Relaxed structures: Si/Ge on Si0.5625Ge0.4375(110)

Each layer is strained to the substrate's lattice, and an alloy is one quasirandom cell.

A superlattice of the two layers (Ge16Si16), relaxed in r2SCAN:
32
Lattice="3.9082 0 0 0 5.527 0 0 0 31.402" pbc="T T T"
Si 1.954 4.168 0.983
Si 0 5.504 0.983
Si 0 1.394 2.866
Si 1.954 2.751 2.866
Si 1.954 4.154 4.766
Si 0 5.518 4.766
Si 0 1.39 6.669
Si 1.954 2.755 6.669
Si 1.954 4.154 8.573
Si 0 5.518 8.573
Si 0 1.391 10.476
Si 1.954 2.754 10.476
Si 1.954 4.158 12.376
Si 0 5.515 12.376
Si 0 1.405 14.258
Si 1.954 2.74 14.258
Ge 0 0.027 16.218
Ge 1.954 4.118 16.218
Ge 0 1.364 18.257
Ge 1.954 2.781 18.257
Ge 0 0.015 20.283
Ge 1.954 4.13 20.283
Ge 0 1.367 22.308
Ge 1.954 2.778 22.308
Ge 0 0.015 24.333
Ge 1.954 4.131 24.333
Ge 0 1.367 26.358
Ge 1.954 2.779 26.358
Ge 0 0.018 28.385
Ge 1.954 4.128 28.385
Ge 0 1.355 30.425
Ge 1.954 2.791 30.425
